Relaxed structures from a DFT study of these cases:
- N on O's site near the interface of amorphous HfO2 on amorphous InGaZn4O7
- N on O's site with added H near the interface of amorphous HfO2 on amorphous InGaZn4O7

They can include metastable forms and reference structures, such as a clean host or a free molecule. Learned potentials proposed many of the starting structures, and made any amorphous part.

A periodic cell (Ga11HHf40In11NO156Zn44, charge +4, net moment 2 μB), relaxed in r2SCAN:
264
Lattice="11 0 0 0 11 0 0 0 26.5684" pbc="T T T"
O 4.406 8.59 0.119
O 10.974 7.154 0.605
O 2.909 6.445 0.727
In 1.513 2.524 0.798
O 6.795 8.957 0.923
O 9.703 9.554 0.856
Zn 0.185 10.792 0.994
Zn 7.342 7.086 1.086
O 6.229 5.498 1.321
Zn 2.843 8.388 1.339
O 1.2 4.466 1.406
Zn 5.819 1.845 1.475
O 5.2 10.995 1.5
O 1.85 9.963 1.611
In 7.959 10.564 1.556
Zn 4.463 5.901 1.929
O 10.845 1.571 1.975
Zn 3.357 0.083 2.108
Zn 10.131 8.069 2.125
O 7.732 1.469 2.338
O 2.612 1.897 2.49
Zn 5.537 9.182 2.466
O 5.253 3.312 2.617
O 8.881 4.063 2.665
Zn 6.903 4.266 2.693
Ga 9.292 2.304 2.784
Zn 1.653 5.577 2.789
O 8.509 7.181 2.755
O 4.346 7.716 2.796
Zn 0.967 1.662 3.611
O 7.1 9.933 3.592
O 3.356 5.389 3.725
In 3.692 3.131 3.895
O 10.287 9.066 3.937
O 4.077 10.444 3.923
O 0.269 6.222 3.967
In 9.021 5.599 4.088
Zn 8.182 8.54 4.295
Zn 5.837 0.151 4.447
O 9.967 1.791 4.528
Ga 3.771 7.13 4.455
O 7.066 4.785 4.625
O 2.232 8.242 4.597
Ga 0.436 7.883 4.814
Zn 10.204 10.834 4.848
O 1.311 0.237 5.01
O 1.784 3.021 5.001
Ga 2.744 9.993 5.04
O 5.068 1.933 5.074
Zn 0.905 4.808 5.411
Zn 6.373 3.268 5.503
O 8.181 7.119 5.588
O 4.942 7.312 5.837
O 9.957 4.794 5.881
Zn 6.453 6.061 6.039
Zn 9.52 2.921 6.138
Ga 1.426 1.646 6.353
O 9.135 10.47 6.411
O 6.097 10.742 6.492
O 0.001 7.885 6.581
O 1.949 5.7 6.745
Zn 4.719 1.173 6.839
O 7.745 2.353 6.815
O 3.324 9.709 6.781
O 5.32 4.493 6.854
Zn 5.202 8.943 6.898
Ga 7.728 0.458 7.01
In 9.352 6.519 7.203
O 2.898 1.363 7.437
O 0.215 2.724 7.406
Zn 3.704 5.316 7.468
O 0.636 0.226 7.615
Zn 10.418 9.499 7.571
O 7.556 5.581 8.023
Zn 1.498 7.288 7.978
Zn 0.948 4.451 8.153
Ga 2.341 10.477 8.164
In 6.534 3.691 8.445
O 5.299 2.006 8.52
O 10.849 5.965 8.634
O 5.948 8.441 8.664
O 7.95 0.217 8.896
Ga 0.259 1.52 8.939
O 2.701 4.234 8.946
O 9.222 8.183 8.869
O 1.163 9.097 8.853
O 3.28 7.015 8.966
H 8.918 0.308 9.193
Zn 3.274 2.415 9.15
O 3.654 10.537 9.528
O 10.309 3.385 9.715
In 6.617 6.514 9.65
Zn 4.19 8.594 9.703
Zn 5.242 0.715 9.884
In 7.472 9.332 9.921
O 5.295 4.926 9.986
Ga 10.048 6.83 10.049
O 10.16 0.492 10.074
O 1.621 1.704 10.144
O 7.256 3.177 10.476
In 3.224 5.561 10.497
In 10.984 9.49 10.583
O 8.536 6.096 10.843
Zn 7.756 1.396 10.853
N 10.256 3.481 10.958
O 4.043 2.074 11.077
O 0.41 7.415 11.118
O 6.473 10.934 11.128
O 6.467 7.901 11.204
Zn 5.459 3.471 11.404
O 9.014 9.066 11.38
Zn 8.486 4.303 11.569
In 3.185 0.035 11.652
O 3.924 8.97 11.661
Zn 10.624 1.526 11.762
Zn 2.194 2.772 11.838
O 1.946 4.671 12.009
O 1.384 10.056 12.012
Zn 2.17 8.107 12.076
O 3.89 6.446 12.275
O 8.831 1.296 12.474
Zn 8.216 7.375 12.453
Ga 5.103 7.802 12.643
Zn 8.757 10.35 12.734
O 0.992 1.69 13.022
Zn 0.531 5.64 13.035
Zn 6.13 0.012 13.141
O 5.166 3.987 13.221
O 4.249 0.445 13.424
O 8.289 4.104 13.458
Zn 3.421 4.989 13.574
O 6.58 7.009 13.561
O 1.489 7.29 13.648
O 9.645 6.594 13.683
Zn 0.921 10.842 13.907
O 6.578 1.779 13.957
Zn 6.535 5.048 13.96
O 7.343 9.797 14.036
O 10.194 9.889 13.973
Ga 8.316 2.328 14.084
O 2.948 2.99 14.146
Zn 10.756 8.072 14.326
O 10.986 4.301 14.506
O 4.567 8.341 14.518
Hf 4.795 2.326 14.713
Hf 1.154 2.696 14.948
O 2.161 9.754 14.961
Zn 4.069 10.258 15.024
O 9.463 1.47 15.242
Hf 9.307 5.227 15.267
O 3.079 5.726 15.396
Hf 2.572 7.686 15.369
Hf 8.813 10.238 15.533
O 7.301 5.809 15.633
Hf 6.51 7.751 15.569
O 1.024 0.908 15.727
O 5.082 3.8 16.039
O 8.44 8.287 16.049
O 4.726 0.796 16.118
O 8.257 3.629 16.056
O 0.678 7.694 16.093
O 7.575 0.453 16.545
O 1.908 3.341 16.732
O 10.37 9.845 16.7
O 5.37 6.625 16.94
O 5.846 9.173 16.904
Hf 1.4 10.292 16.975
O 9.775 5.938 17.054
O 2.986 8.804 17.101
Hf 8.823 2.039 17.245
Hf 3.391 4.705 17.155
Hf 6.652 4.668 17.372
Hf 10.277 7.875 17.555
Hf 5.877 0.125 17.685
O 10.273 3.46 18.036
O 2.073 0.707 18.159
Hf 4.502 7.964 18.181
O 10.256 0.941 18.272
O 7.319 2.91 18.292
O 3.005 6.316 18.343
Hf 0.975 2.304 18.468
O 4.934 4.335 18.483
O 7.696 5.819 18.703
O 0.619 9.181 18.663
O 8.849 8.642 18.892
O 7.544 0.342 18.993
O 4.782 9.911 18.971
O 2.347 3.86 19.141
O 0.183 6.621 19.132
O 5.171 1.533 19.213
Hf 9.581 5.08 19.154
Hf 9.354 10.602 19.59
O 5.64 7.423 19.822
Hf 4.229 3.281 20.07
Hf 1.815 5.671 20.096
Hf 7.239 2.018 20.34
Hf 7.688 7.675 20.257
O 8.676 3.634 20.381
O 0.659 2.041 20.466
Hf 1.196 8.905 20.519
Hf 4.427 0.027 20.572
O 2.468 10.413 20.641
O 2.725 7.543 20.71
O 9.014 1.139 20.844
O 10.954 4.672 20.753
O 8.978 6.379 20.914
O 10.886 10.387 21.035
O 5.93 3.471 21.085
O 3.401 1.746 21.159
O 3.529 4.94 21.223
O 8.362 9.512 21.257
O 6.216 0.538 21.448
Hf 10.048 2.756 21.555
Hf 4.718 7.379 21.689
Hf 1.636 0.863 21.851
O 4.767 9.446 21.859
O 10.979 7.936 22.045
O 6.753 7.952 22.142
O 1.401 5.872 22.356
Hf 10.194 5.893 22.461
O 7.842 2.535 22.653
O 5.733 5.889 22.679
Hf 6.652 9.999 22.68
O 1.669 3.092 22.855
Hf 9.945 9.875 22.855
O 10.862 1.129 22.961
Hf 6.527 4.068 22.971
O 1.575 9.665 22.964
Hf 2.879 4.541 23.139
O 10.289 3.932 23.211
O 8.277 5.482 23.438
O 3.613 7.369 23.401
Hf 1.568 7.656 23.461
O 8.317 10.88 23.532
O 4.606 3.451 23.613
O 2.512 0.904 23.733
O 8.878 8.259 23.775
Hf 7.128 7.076 24.099
O 5.722 0.6 24.249
Hf 0.462 2.466 24.501
O 10.978 6.716 24.528
O 6.106 8.899 24.486
Hf 7.754 1.489 24.62
O 2.47 5.67 24.834
O 10.785 9.713 24.762
Hf 4.092 1.85 24.855
Zn 9.092 4.15 24.894
Hf 1.863 10.412 24.946
O 7.161 3.554 24.96
O 9.528 2.083 25.136
O 5.622 6.12 25.286
O 2.132 8.398 25.305
O 2.36 2.938 25.483
Hf 3.921 7.126 25.464
Hf 9.858 8.124 25.641
O 10.932 4.128 25.716
O 3.657 0.012 25.814
O 8.214 7.005 25.91
O 0.865 0.881 26.027
Hf 5.574 10.176 26.035
O 7.294 0.37 26.283
Zn 5.919 4.384 26.252
Hf 1.029 5.669 26.308
O 5.06 2.626 26.418

A periodic cell (Ga11HHf40In11NO156Zn44, charge +3, net moment 1 μB), relaxed in r2SCAN:
264
Lattice="11 0 0 0 11 0 0 0 26.5684" pbc="T T T"
O 4.415 8.591 0.111
O 10.986 7.149 0.605
O 2.938 6.436 0.695
In 1.514 2.515 0.814
O 6.801 8.954 0.923
O 9.714 9.545 0.861
Zn 0.197 10.785 1.005
Zn 7.346 7.081 1.087
O 6.228 5.496 1.321
Zn 2.863 8.371 1.349
O 1.23 4.467 1.423
Zn 5.823 1.832 1.478
O 5.195 10.985 1.501
O 1.863 9.947 1.602
In 7.969 10.555 1.559
Zn 4.453 5.878 1.936
O 10.847 1.567 1.981
Zn 3.361 0.062 2.142
Zn 10.144 8.059 2.137
O 7.734 1.462 2.33
O 2.614 1.872 2.497
Zn 5.543 9.178 2.472
O 5.239 3.313 2.592
O 8.873 4.053 2.668
Zn 6.894 4.26 2.7
O 8.514 7.172 2.745
Ga 9.289 2.294 2.798
O 4.34 7.716 2.784
Zn 1.622 5.506 2.879
Zn 0.964 1.649 3.626
O 7.104 9.924 3.59
O 3.374 5.386 3.72
In 3.711 3.107 3.901
O 0.242 6.215 3.992
O 10.283 9.064 3.95
O 4.085 10.431 3.959
In 9.007 5.591 4.094
Zn 8.186 8.533 4.29
Zn 5.862 0.116 4.503
O 9.96 1.778 4.531
Ga 3.772 7.131 4.452
O 7.047 4.771 4.628
O 2.227 8.235 4.589
Ga 0.431 7.875 4.833
Zn 10.182 10.825 4.899
O 1.306 0.222 5.025
O 1.813 3.02 4.974
O 5.099 1.914 5.067
Ga 2.74 9.978 5.07
Zn 6.412 3.235 5.525
Zn 0.864 4.755 5.499
O 8.171 7.113 5.568
O 4.967 7.335 5.806
O 9.917 4.785 5.885
Zn 6.435 6.046 6.056
Zn 9.524 2.894 6.173
Ga 1.454 1.635 6.353
O 9.137 10.473 6.473
O 6.123 10.736 6.539
O 10.997 7.893 6.596
O 1.952 5.708 6.741
Zn 4.75 1.169 6.849
O 5.306 4.437 6.847
O 3.284 9.675 6.816
O 7.747 2.347 6.865
Zn 5.183 8.94 6.92
Ga 7.749 0.446 7.175
In 9.33 6.534 7.192
O 0.26 2.748 7.292
O 2.929 1.359 7.42
Zn 3.634 5.115 7.386
Zn 10.413 9.504 7.631
O 0.645 0.267 7.668
O 7.507 5.596 7.983
Zn 1.505 7.268 7.986
Ga 2.311 10.474 8.201
Zn 0.842 4.392 8.278
O 5.296 2.004 8.536
In 6.549 3.685 8.462
O 10.82 5.961 8.615
O 5.926 8.44 8.675
O 9.178 8.134 8.863
O 1.103 9.078 8.876
O 8.006 0.23 9.018
Ga 0.272 1.593 8.976
O 2.655 4.21 8.951
O 3.214 7.088 9.062
Zn 3.3 2.402 9.153
O 10.309 3.189 9.543
O 3.632 10.542 9.542
In 6.588 6.524 9.639
H 9.409 0.243 9.655
Zn 4.194 8.624 9.751
Zn 5.243 0.698 9.891
In 7.48 9.352 9.901
O 5.262 4.941 9.985
Ga 9.974 6.768 10.031
O 10.3 0.346 10.129
O 1.688 1.629 10.16
O 7.226 3.191 10.478
In 3.22 5.574 10.484
Zn 7.734 1.382 10.728
In 0.047 9.327 10.69
O 8.457 6.077 10.825
N 10.226 3.318 10.89
O 4.059 2.096 11.092
O 0.329 7.222 11.185
O 6.485 7.915 11.199
O 6.444 10.925 11.156
Zn 5.475 3.483 11.417
O 9.03 9.03 11.381
Zn 8.631 4.257 11.491
In 3.151 0.107 11.656
O 4.032 9.077 11.713
Zn 10.603 1.66 11.837
Zn 2.147 2.797 11.787
O 1.964 4.688 12.003
O 1.446 9.965 12.058
Zn 2.362 8.13 12.213
O 3.859 6.533 12.275
O 8.784 1.263 12.412
Zn 8.214 7.362 12.425
Ga 5.154 7.841 12.642
Zn 8.73 10.337 12.707
Zn 0.477 5.766 12.846
O 1.056 1.63 13.04
Zn 6.095 0.029 13.118
O 5.151 4.031 13.225
O 8.301 4.103 13.424
O 4.216 0.487 13.453
Zn 3.402 5.021 13.566
O 6.587 7.026 13.566
O 9.636 6.612 13.679
O 1.49 7.316 13.678
O 6.555 1.796 13.942
Zn 6.567 5.051 13.925
Zn 0.918 10.828 13.923
Ga 8.299 2.314 13.992
O 7.318 9.816 14.037
O 10.183 9.892 13.958
O 2.949 3.034 14.162
Zn 10.749 8.08 14.341
O 10.99 4.297 14.467
O 4.559 8.352 14.544
Hf 4.784 2.34 14.705
Hf 1.159 2.714 14.935
O 2.163 9.78 15.003
Zn 4.076 10.277 15.029
O 9.417 1.475 15.193
Hf 9.327 5.214 15.232
O 3.088 5.745 15.408
Hf 2.573 7.698 15.404
Hf 8.793 10.254 15.508
O 7.305 5.814 15.618
Hf 6.508 7.749 15.573
O 0.982 0.939 15.762
O 5.085 3.807 16.048
O 4.735 0.814 16.13
O 8.26 3.658 16.075
O 0.674 7.734 16.112
O 8.432 8.299 16.052
O 7.579 0.457 16.56
O 1.911 3.351 16.734
O 10.341 9.862 16.693
O 5.842 9.175 16.914
O 9.787 5.947 17.025
O 5.381 6.626 16.951
Hf 1.372 10.308 16.982
Hf 3.405 4.702 17.148
O 2.968 8.807 17.143
Hf 8.828 2.055 17.211
Hf 6.665 4.67 17.352
Hf 10.242 7.887 17.538
Hf 5.88 0.127 17.69
O 10.28 3.47 18.025
O 2.073 0.707 18.172
Hf 4.506 7.972 18.187
O 10.25 0.956 18.268
O 7.322 2.889 18.282
O 3.011 6.311 18.342
Hf 0.979 2.31 18.455
O 4.946 4.335 18.487
O 7.71 5.816 18.691
O 0.56 9.215 18.679
O 8.83 8.647 18.892
O 7.535 0.313 19.015
O 4.784 9.914 18.983
O 2.352 3.858 19.147
Hf 9.591 5.084 19.14
O 0.185 6.629 19.124
O 5.173 1.535 19.219
Hf 9.367 10.603 19.579
O 5.65 7.424 19.824
Hf 4.238 3.287 20.067
Hf 1.823 5.68 20.079
Hf 7.247 2.013 20.326
Hf 7.694 7.681 20.264
O 8.679 3.635 20.369
O 0.661 2.049 20.465
Hf 1.193 8.91 20.514
Hf 4.43 0.031 20.579
O 2.469 10.415 20.641
O 10.956 4.677 20.748
O 2.734 7.556 20.69
O 9.019 1.139 20.837
O 8.983 6.381 20.913
O 10.893 10.397 21.045
O 5.939 3.464 21.088
O 3.404 1.75 21.164
O 3.547 4.962 21.209
O 8.377 9.511 21.266
O 6.219 0.543 21.454
Hf 10.045 2.759 21.553
Hf 4.724 7.38 21.684
Hf 1.635 0.868 21.843
O 4.769 9.449 21.866
O 10.983 7.944 22.043
O 6.755 7.96 22.146
O 1.409 5.885 22.34
Hf 10.207 5.893 22.452
O 7.864 2.541 22.656
O 5.746 5.888 22.668
Hf 6.653 10.008 22.688
O 1.694 3.116 22.868
Hf 9.945 9.876 22.854
O 10.868 1.145 22.959
Hf 6.542 4.068 22.969
O 1.59 9.666 22.968
Hf 2.903 4.567 23.127
O 10.306 3.938 23.21
O 8.288 5.483 23.434
O 3.614 7.352 23.39
Hf 1.571 7.659 23.462
O 8.324 10.884 23.536
O 4.619 3.458 23.615
O 2.492 0.922 23.741
O 8.883 8.26 23.779
Hf 7.138 7.076 24.097
O 5.734 0.599 24.244
Hf 0.488 2.467 24.502
O 10.987 6.715 24.527
O 6.111 8.898 24.488
Hf 7.767 1.493 24.628
O 2.474 5.669 24.826
O 10.792 9.707 24.761
Hf 4.096 1.855 24.853
Zn 9.114 4.151 24.892
Hf 1.868 10.412 24.949
O 7.178 3.558 24.961
O 9.543 2.087 25.132
O 5.633 6.115 25.278
O 2.145 8.397 25.301
O 2.377 2.93 25.51
Hf 3.933 7.126 25.461
Hf 9.868 8.118 25.644
O 10.956 4.125 25.724
O 3.668 0.01 25.797
O 8.221 7.002 25.91
O 0.868 0.875 26.032
Hf 5.58 10.176 26.037
O 7.305 0.365 26.283
Zn 5.933 4.381 26.255
Hf 1.055 5.668 26.324
O 5.087 2.614 26.407

A periodic cell (Ga11HHf40In11NO156Zn44, charge +3, net moment 1 μB), relaxed in r2SCAN:
264
Lattice="11 0 0 0 11 0 0 0 26.5684" pbc="T T T"
O 4.365 8.576 0.166
O 10.952 7.112 0.584
O 2.907 6.418 0.688
In 1.425 2.54 0.806
O 9.674 9.479 0.911
O 6.705 8.925 0.995
Zn 0.121 10.765 1.007
Zn 7.267 7.066 1.098
O 6.13 5.491 1.344
Zn 5.824 1.814 1.502
O 1.174 4.478 1.455
Zn 2.831 8.335 1.458
O 1.839 9.951 1.481
O 5.171 10.985 1.499
In 7.922 10.484 1.623
Zn 3.31 0.092 2.047
O 10.792 1.559 1.973
Zn 4.376 5.912 2.022
Zn 10.108 7.934 2.174
O 7.708 1.413 2.361
O 2.557 1.899 2.478
O 8.843 4.055 2.633
Zn 5.417 9.113 2.561
O 5.266 3.25 2.663
Zn 6.864 4.282 2.7
Ga 9.243 2.293 2.785
O 8.404 7.164 2.757
O 4.169 7.666 2.938
Zn 1.464 5.504 2.953
Zn 0.919 1.68 3.61
O 7.009 9.899 3.622
O 3.253 5.3 3.691
O 0.045 6.491 3.723
In 3.647 3.114 3.876
O 4.035 10.45 3.859
O 10.14 9.158 3.982
In 9.013 5.588 4.067
Zn 8.123 8.518 4.301
Zn 5.773 0.159 4.447
O 9.934 1.825 4.528
O 7.08 4.737 4.642
O 2.103 8.299 4.562
Ga 3.496 6.974 4.689
Ga 0.316 7.977 4.816
O 1.31 0.266 4.945
Zn 10.139 10.887 4.902
Ga 2.714 9.998 4.99
O 4.989 1.925 5.093
O 1.787 3.02 5.06
Zn 6.315 3.243 5.5
O 8.147 7.077 5.585
Zn 1.009 4.716 5.801
O 10.053 4.802 5.837
O 4.932 7.316 5.798
Zn 6.394 6.044 5.981
Zn 9.488 2.931 6.154
Ga 1.422 1.62 6.349
O 2.299 6.045 6.292
O 9.102 10.518 6.485
O 6.02 10.745 6.467
O 10.954 7.868 6.602
O 3.326 9.716 6.727
O 7.69 2.348 6.808
Zn 4.647 1.184 6.854
O 5.287 4.487 6.863
Zn 5.203 8.919 6.859
Ga 7.648 0.441 7.048
In 9.335 6.463 7.175
O 0.678 0.105 7.446
O 0.153 2.673 7.371
O 2.844 1.359 7.512
Zn 3.67 5.319 7.518
Zn 10.357 9.472 7.639
Zn 1.519 7.246 7.872
O 7.594 5.475 8.044
Ga 2.346 10.43 8.136
In 6.514 3.635 8.426
O 5.195 2.021 8.558
O 10.923 5.899 8.557
O 5.936 8.37 8.648
Ga 0.002 1.287 8.739
O 9.155 8.025 8.84
O 7.608 0.144 8.891
Zn 0.562 4.084 8.934
O 2.504 4.224 8.903
O 3.258 6.955 8.931
O 1.264 9.02 8.889
Zn 3.174 2.405 9.19
H 9.109 10.915 9.301
O 9.512 2.33 9.534
O 3.734 10.524 9.462
O 10.077 10.774 9.494
Zn 5.529 0.46 9.562
In 6.619 6.435 9.628
Zn 4.188 8.542 9.646
In 7.511 9.249 9.921
O 5.184 4.928 9.952
Ga 10.018 6.716 9.973
O 1.208 1.556 10.106
N 10.079 3.421 10.156
O 7.126 3.18 10.497
In 3.152 5.545 10.486
Zn 7.853 1.407 10.625
In 0.124 9.262 10.664
O 8.541 6.025 10.842
O 3.818 2.159 11.076
O 0.384 7.173 11.127
O 6.535 7.829 11.18
O 6.533 10.947 11.151
Zn 5.401 3.443 11.359
Zn 8.657 4.157 11.389
O 9.088 8.986 11.391
In 3.328 0.066 11.553
Zn 10.894 1.75 11.56
O 4.096 9.026 11.623
O 1.917 4.705 12.031
O 1.523 10.045 11.988
O 9.08 1.349 12.229
Zn 2.412 2.843 12.227
O 3.883 6.521 12.25
Zn 2.433 8.19 12.23
Zn 8.295 7.338 12.425
Ga 5.21 7.805 12.609
Zn 8.881 10.419 12.624
Zn 0.499 5.838 12.855
Zn 6.188 0.063 13.076
O 1.018 1.74 13.092
O 5.179 4.026 13.188
O 8.407 4.096 13.339
O 4.298 0.504 13.391
Zn 3.5 5.096 13.608
O 6.642 7.012 13.556
O 9.72 6.615 13.685
O 1.533 7.383 13.655
O 6.677 1.836 13.875
Ga 8.451 2.301 13.861
Zn 6.663 5.014 13.851
O 7.454 9.895 13.935
O 10.269 9.923 13.926
Zn 0.977 10.891 13.888
O 3.012 3.033 14.197
Zn 10.784 8.118 14.361
O 4.614 8.36 14.498
O 0.019 4.306 14.562
Hf 4.898 2.342 14.691
Hf 1.188 2.743 15.01
O 2.209 9.819 14.989
Zn 4.13 10.289 14.98
O 9.442 1.456 15.149
Hf 9.369 5.241 15.271
O 3.128 5.771 15.413
Hf 2.596 7.725 15.404
Hf 8.833 10.244 15.469
O 7.32 5.776 15.593
Hf 6.519 7.704 15.58
O 0.996 0.96 15.787
O 5.128 3.803 16.021
O 8.441 8.289 15.997
O 4.822 0.804 16.08
O 8.325 3.669 16.073
O 0.713 7.687 16.101
O 7.644 0.411 16.582
O 10.398 9.828 16.65
O 1.975 3.366 16.772
O 5.87 9.148 16.912
O 5.394 6.594 16.954
Hf 1.41 10.325 16.988
O 9.815 5.962 17.06
O 3 8.811 17.128
Hf 8.873 2.044 17.168
Hf 3.45 4.728 17.173
Hf 6.7 4.617 17.342
Hf 10.296 7.891 17.562
Hf 5.918 0.103 17.699
O 10.31 3.462 18.022
O 2.097 0.718 18.189
O 7.333 2.807 18.238
Hf 4.532 7.958 18.196
O 10.255 0.933 18.267
O 3.047 6.317 18.367
Hf 0.991 2.312 18.502
O 4.969 4.287 18.483
O 7.718 5.745 18.668
O 0.607 9.217 18.664
O 8.862 8.622 18.894
O 4.78 9.905 18.967
O 7.505 0.236 19.053
O 5.18 1.517 19.223
O 2.357 3.858 19.188
Hf 9.596 5.074 19.158
O 0.214 6.65 19.159
Hf 9.364 10.592 19.591
O 5.674 7.43 19.835
Hf 4.241 3.268 20.086
Hf 1.818 5.663 20.133
Hf 7.236 1.984 20.318
O 8.678 3.604 20.339
Hf 7.708 7.71 20.311
O 0.647 2.029 20.484
Hf 1.185 8.883 20.517
Hf 4.423 0.01 20.577
O 2.729 7.543 20.728
O 2.463 10.389 20.662
O 9.007 1.119 20.836
O 10.947 4.666 20.76
O 8.966 6.363 20.925
O 10.886 10.37 21.049
O 5.946 3.439 21.097
O 3.398 1.727 21.167
O 3.569 4.958 21.229
O 8.383 9.492 21.274
O 6.202 0.536 21.472
Hf 10.018 2.745 21.575
Hf 4.726 7.354 21.7
Hf 1.626 0.841 21.866
O 4.757 9.435 21.868
O 10.983 7.918 22.043
O 6.742 7.966 22.18
O 1.413 5.855 22.345
Hf 10.193 5.888 22.488
O 7.892 2.537 22.661
O 5.765 5.866 22.672
Hf 6.61 10.017 22.74
O 1.704 3.096 22.87
Hf 9.945 9.847 22.877
O 10.849 1.134 22.954
Hf 6.55 4.04 22.989
O 1.543 9.66 23.001
Hf 2.912 4.545 23.149
O 10.312 3.928 23.221
O 3.624 7.338 23.403
O 8.287 5.461 23.468
Hf 1.581 7.637 23.461
O 8.316 10.865 23.545
O 4.622 3.429 23.625
O 2.445 0.906 23.779
O 8.886 8.225 23.779
Hf 7.12 7.06 24.114
O 5.734 0.567 24.254
Hf 0.499 2.438 24.498
O 10.98 6.694 24.517
O 6.085 8.873 24.525
Hf 7.763 1.455 24.672
O 2.467 5.657 24.823
O 10.756 9.708 24.805
Hf 4.082 1.837 24.879
Zn 9.118 4.108 24.905
O 7.169 3.526 24.982
Hf 1.841 10.387 25.005
O 9.542 2.064 25.134
O 5.613 6.095 25.285
O 2.127 8.369 25.296
O 2.382 2.918 25.523
Hf 3.914 7.119 25.497
O 10.972 4.08 25.74
Hf 9.849 8.098 25.666
O 3.658 10.995 25.807
O 8.179 7.019 25.935
O 0.838 0.875 26.047
Hf 5.557 10.146 26.093
O 7.317 0.306 26.307
Zn 5.899 4.369 26.267
Hf 1.054 5.655 26.335
O 5.086 2.588 26.422
